Relaxed structures: P63/mmc Ti3SiC2(10-12) on Fm-3m TiN(100)

1 cell of Ti3SiC2(10-12) on 6 of TiN(100), with [1-210] along [011]; the film is strained by −2.4% and −2.6% in the plane and +1.6% along its normal. The learned potential PET-MAD placed the film on the substrate, for up to three pairs of terminations. DFT then relaxed up to 6 Å on each side of the interface, with the rest of the substrate held and the rest of the film rigid, and the same atoms of each slab alone.

The interface (20 C, 36 N, 10 Si and 66 Ti atoms), relaxed in r2SCAN+rVV10:
132
Lattice="2.9929 0 0 0 17.9574 0 0 0 38.4" pbc="T T F"
N 0.001 0 6.852
N 0.001 2.993 6.852
N 0.001 5.985 6.852
N 0.001 8.978 6.852
N 0.001 11.971 6.852
N 0.001 14.964 6.852
Ti 1.496 1.494 7.034
Ti 1.496 4.487 7.034
Ti 1.496 7.48 7.034
Ti 1.496 10.473 7.034
Ti 1.496 13.466 7.034
Ti 1.496 16.459 7.034
N 1.496 1.495 9.015
Ti 2.991 2.991 9.035
N 1.496 4.488 9.015
Ti 2.991 5.984 9.035
N 1.496 7.481 9.015
Ti 2.991 8.977 9.035
N 1.496 10.473 9.015
Ti 2.991 11.97 9.035
N 1.496 13.466 9.015
Ti 2.991 14.962 9.035
N 1.496 16.459 9.015
Ti 2.991 17.955 9.035
N 2.992 -0.001 11.145
Ti 1.494 1.496 11.116
N 2.992 2.992 11.145
Ti 1.494 4.489 11.116
N 2.992 5.984 11.145
Ti 1.494 7.482 11.116
N 2.992 8.977 11.145
Ti 1.494 10.475 11.116
N 2.992 11.97 11.145
Ti 1.494 13.468 11.116
N 2.992 14.963 11.145
Ti 1.494 16.461 11.116
Ti 2.991 0.021 13.237
N 1.495 10.464 13.228
N 1.495 13.461 13.197
Ti 2.991 14.958 13.2
N 1.495 16.465 13.179
N 1.495 1.511 13.257
Ti 2.991 3.001 13.26
N 1.495 4.49 13.268
Ti 2.991 5.986 13.279
N 1.495 7.481 13.258
Ti 2.991 8.973 13.285
Ti 2.991 11.963 13.257
Ti 1.495 10.471 15.344
Ti 1.495 13.458 15.286
N 2.991 14.948 15.256
Ti 1.495 16.466 15.254
Ti 1.495 1.488 15.389
N 2.991 2.979 15.431
N 2.991 6.01 15.393
Ti 1.495 7.511 15.392
N 2.991 8.998 15.442
N 2.991 11.961 15.364
N 2.991 17.955 15.37
Ti 1.495 4.489 15.452
N 1.495 16.402 17.273
Ti 2.991 11.971 17.371
N 1.495 13.414 17.395
Ti 2.991 14.954 17.351
N 1.495 4.507 17.455
Ti 2.991 6.142 17.504
N 1.495 10.539 17.519
Ti 2.991 17.86 17.461
N 1.495 1.383 17.583
Ti 2.991 2.844 17.582
N 1.495 7.608 17.584
Ti 2.991 9.092 17.576
C 2.992 14.871 19.239
Ti 1.495 4.679 19.395
C 2.991 6.072 19.621
Ti 1.495 7.542 19.912
Ti 1.495 13.898 19.915
Ti 1.495 0.985 20.031
Si 2.991 2.937 20.236
C 2.991 9.047 20.235
Ti 2.992 16.455 20.315
Ti 1.495 10.297 20.887
Si 2.992 12.362 21.344
C 2.992 0.264 21.417
C 1.496 15.526 21.417
Ti 2.991 5.635 21.673
Si 1.495 3.625 21.949
C 1.495 6.972 22.104
Ti 2.991 8.363 22.585
Ti 2.992 14.725 22.582
Ti 1.496 17.296 22.659
Ti 2.992 1.811 22.813
C 1.495 9.809 23.029
Ti 2.992 11.071 23.639
C 2.993 16.336 23.904
C 1.496 1.026 24.003
Si 2.992 4.244 24.015
Si 1.495 13.18 24.062
Ti 1.494 6.357 24.158
C 2.99 7.613 24.729
Ti 1.496 15.551 25.059
Ti 2.992 0.097 25.222
Ti 1.495 9.076 25.223
Ti 1.495 2.602 25.384
C 2.991 10.539 25.713
Ti 1.496 11.846 26.253
Si 1.492 4.955 26.437
C 1.496 17.129 26.444
C 2.992 1.808 26.568
Si 0 13.982 26.587
Ti 2.99 7.068 26.756
C 1.494 8.361 27.313
Ti 2.993 16.352 27.616
Ti 1.495 0.864 27.836
Ti 2.991 9.82 27.768
Ti 2.992 3.385 27.909
C 1.494 11.26 28.28
Ti 2.992 12.573 28.778
Si 1.495 14.697 29.012
C 1.495 2.607 29.138
Si 2.988 5.727 29.057
C 2.993 17.873 29.102
Ti 1.494 7.86 29.355
C 2.99 9.123 29.942
Ti 1.497 16.967 30.175
Ti 2.991 1.752 30.293
Ti 1.495 10.583 30.273
Ti 1.492 4.159 30.658
C 2.99 12.027 30.88
Ti 1.494 13.356 31.238
C 2.99 3.291 31.516
Si 2.992 15.451 31.667

The strained slab of P63/mmc Ti3SiC2(10-12) alone (20 C, 10 Si and 30 Ti atoms), relaxed in r2SCAN+rVV10:
60
Lattice="2.9929 0 0 0 17.9574 0 0 0 25.92" pbc="T T F"
Si 0.003 2.76 6.527
C 0.003 14.893 6.679
Ti 1.499 4.873 6.889
C 0.003 6.185 7.284
Ti 1.5 14.027 7.56
Ti 0.004 16.46 7.844
Ti 1.499 7.598 7.909
Ti 1.5 1.175 7.983
C 0.003 9.066 8.259
Ti 1.499 10.326 8.828
C 1.5 15.595 9.026
C 0.003 0.325 9.105
Si 1.499 3.451 9.063
Si 0.003 12.435 9.091
Ti 0.003 5.592 9.394
C 1.499 6.91 9.892
Ti 0.004 14.81 10.232
Ti 0.003 8.354 10.404
Ti 1.5 17.323 10.368
Ti 0.003 1.864 10.568
C 1.499 9.808 10.871
Ti 0.003 11.097 11.414
Si 0.003 4.224 11.647
C 0.004 16.365 11.613
C 1.5 1.067 11.728
Si 1.5 13.221 11.733
Ti 1.499 6.354 11.924
C 0.002 7.637 12.47
Ti 1.501 15.575 12.8
Ti 0.004 0.121 12.962
Ti 1.499 9.1 12.963
Ti 1.499 2.626 13.125
C 0.003 10.563 13.454
Ti 1.5 11.871 13.994
Si 1.497 4.979 14.177
C 1.5 17.153 14.184
C 0.004 1.833 14.308
Si 0.004 14.006 14.327
Ti 0.002 7.092 14.497
C 1.498 8.386 15.053
Ti 0.004 16.376 15.356
Ti 0.002 9.844 15.508
Ti 1.5 0.888 15.576
Ti 0.003 3.41 15.649
C 1.499 11.285 16.02
Ti 0.003 12.598 16.518
Si 2.992 5.752 16.797
Si 1.5 14.721 16.753
C 0.004 17.897 16.843
C 1.5 2.632 16.878
Ti 1.498 7.885 17.096
C 0.001 9.147 17.682
Ti 1.501 16.992 17.915
Ti 0.003 1.777 18.033
Ti 1.499 10.608 18.013
Ti 1.497 4.184 18.398
C 0.002 12.051 18.621
Ti 1.498 13.38 18.978
C 0.002 3.315 19.257
Si 0.003 15.475 19.407

The interface (20 C, 36 N, 10 Si and 66 Ti atoms), relaxed in r2SCAN+rVV10:
132
Lattice="2.9929 0 0 0 17.9574 0 0 0 40.96" pbc="T T F"
N 0.001 0 6.762
N 0.001 2.993 6.762
N 0.001 5.985 6.762
N 0.001 8.978 6.762
N 0.001 11.971 6.762
N 0.001 14.964 6.762
Ti 1.496 1.494 6.945
Ti 1.496 4.487 6.945
Ti 1.496 7.48 6.945
Ti 1.496 10.473 6.945
Ti 1.496 13.466 6.945
Ti 1.496 16.459 6.945
N 1.496 1.495 8.925
Ti 2.991 2.991 8.946
N 1.496 4.488 8.925
Ti 2.991 5.984 8.946
N 1.496 7.481 8.925
Ti 2.991 8.977 8.946
N 1.496 10.473 8.925
Ti 2.991 11.97 8.946
N 1.496 13.466 8.925
Ti 2.991 14.962 8.946
N 1.496 16.459 8.925
Ti 2.991 17.955 8.946
Ti 1.494 1.496 11.026
Ti 1.494 4.489 11.026
Ti 1.494 7.482 11.026
Ti 1.494 10.475 11.026
Ti 1.494 13.468 11.026
Ti 1.494 16.461 11.026
N 2.992 -0.001 11.055
N 2.992 2.992 11.055
N 2.992 5.984 11.055
N 2.992 8.977 11.055
N 2.992 11.97 11.055
N 2.992 14.963 11.055
N 1.495 1.496 13.115
N 1.495 4.484 13.123
N 1.495 7.479 13.124
N 1.495 10.471 13.132
N 1.495 16.453 13.123
Ti 2.991 0 13.157
Ti 2.991 2.985 13.171
Ti 2.991 5.982 13.178
Ti 2.991 8.975 13.179
Ti 2.991 11.976 13.188
N 1.495 13.466 13.155
Ti 2.991 14.955 13.156
Ti 1.495 1.5 15.211
Ti 1.495 4.488 15.235
Ti 1.495 7.447 15.225
Ti 1.494 10.475 15.242
Ti 1.495 16.456 15.232
N 2.991 0.009 15.268
N 2.991 2.991 15.273
N 2.991 5.974 15.279
N 2.991 8.954 15.277
N 2.991 11.957 15.287
Ti 1.495 13.47 15.34
N 2.991 14.964 15.294
Ti 2.991 0.033 17.272
Ti 2.991 2.977 17.255
Ti 2.991 5.975 17.26
Ti 2.991 8.926 17.252
Ti 2.991 11.824 17.301
N 1.495 16.528 17.279
N 1.495 1.527 17.382
N 1.495 4.477 17.404
N 1.495 7.44 17.409
N 1.494 10.405 17.411
N 1.494 13.429 17.388
Ti 2.991 15.111 17.405
Ti 1.494 13.412 19.364
Si 1.492 15.833 20.069
C 2.99 12.477 20.327
Ti 2.989 17.941 20.682
C 1.493 1.282 21.093
Ti 2.989 2.696 21.727
Ti 1.493 11.681 21.681
Ti 2.99 14.193 21.772
C 1.493 4.165 22.057
Ti 2.99 5.415 22.67
C 2.99 10.698 22.782
Si 2.989 16.505 22.85
C 1.493 13.36 22.934
Si 1.495 7.584 22.951
Ti 1.493 0.669 23.187
C 2.989 1.98 23.706
Ti 1.493 9.934 23.938
Ti 1.493 3.415 24.214
Ti 2.99 12.425 24.189
Ti 1.493 14.912 24.345
C 2.99 4.86 24.683
Ti 1.493 6.142 25.221
Si 2.989 8.281 25.412
C 1.494 11.443 25.412
Si 1.493 17.254 25.443
C 2.99 14.112 25.52
Ti 2.989 1.403 25.745
C 1.492 2.713 26.261
Ti 2.991 10.651 26.592
Ti 2.99 4.176 26.755
Ti 1.494 13.154 26.754
Ti 2.99 15.659 26.917
C 1.493 5.639 27.246
Ti 2.99 6.934 27.769
C 2.991 12.203 27.966
Si 1.494 9.056 28.077
C 1.494 14.849 28.105
Si 2.992 0.077 28.176
Ti 1.493 2.213 28.251
C 2.989 3.485 28.821
Ti 1.494 11.399 29.137
Ti 1.492 4.92 29.29
Ti 2.991 13.847 29.327
Ti 1.495 16.32 29.599
C 2.988 6.347 29.796
Ti 1.492 7.657 30.275
Si 1.474 0.755 30.438
Si 2.988 9.741 30.447
C 1.494 12.863 30.59
C 2.991 15.524 30.748
Ti 2.987 2.94 30.838
C 1.49 4.203 31.447
Ti 2.99 11.971 31.748
Ti 2.988 5.677 31.787
Ti 1.495 14.523 31.822
C 1.491 7.151 32.368
Ti 2.987 8.493 32.705
C 2.991 13.701 33.195
Si 1.495 10.531 33.507
Ti 1.494 12.903 34.212

The strained slab of P63/mmc Ti3SiC2(10-12) alone (20 C, 10 Si and 30 Ti atoms), relaxed in r2SCAN+rVV10:
60
Lattice="2.9929 0 0 0 17.9574 0 0 0 28" pbc="T T F"
Ti 1.493 13.314 6.535
Si 1.491 15.703 7.224
C 2.989 12.518 7.558
Ti 2.988 17.784 7.952
C 1.492 1.138 8.356
Ti 1.493 11.693 8.932
Ti 2.989 2.595 8.969
Ti 2.989 14.198 8.999
C 1.492 4.072 9.303
Ti 2.989 5.332 9.911
C 2.989 10.697 10.007
Si 1.495 7.527 10.229
C 1.492 13.36 10.178
Si 2.989 16.466 10.171
Ti 1.492 0.604 10.464
C 2.988 1.915 10.959
Ti 1.492 9.909 11.161
Ti 2.989 12.397 11.434
Ti 1.492 3.352 11.461
Ti 1.492 14.875 11.609
C 2.989 4.797 11.928
Ti 1.492 6.077 12.473
Si 2.987 8.226 12.619
C 1.493 11.4 12.653
Si 1.492 17.21 12.724
C 2.989 14.064 12.775
Ti 2.988 1.353 13.004
C 1.491 2.661 13.51
Ti 2.99 10.599 13.841
Ti 2.989 4.124 14.004
Ti 1.493 13.102 14.003
Ti 2.989 15.607 14.166
C 1.492 5.587 14.495
Ti 2.989 6.882 15.018
C 2.99 12.151 15.215
Si 1.493 9.004 15.325
Si 2.991 0.025 15.425
C 1.493 14.797 15.354
Ti 1.492 2.161 15.5
C 2.988 3.433 16.07
Ti 1.493 11.347 16.386
Ti 1.491 4.868 16.539
Ti 2.99 13.795 16.576
Ti 1.494 16.268 16.848
C 2.987 6.295 17.045
Ti 1.491 7.605 17.524
Si 1.473 0.703 17.686
Si 2.986 9.689 17.696
C 1.493 12.811 17.839
C 2.99 15.472 17.997
Ti 2.986 2.888 18.087
C 1.489 4.151 18.696
Ti 2.987 5.625 19.036
Ti 2.989 11.919 18.997
Ti 1.494 14.471 19.071
C 1.49 7.099 19.617
Ti 2.986 8.441 19.954
C 2.99 13.649 20.444
Si 1.494 10.479 20.756
Ti 1.493 12.851 21.46
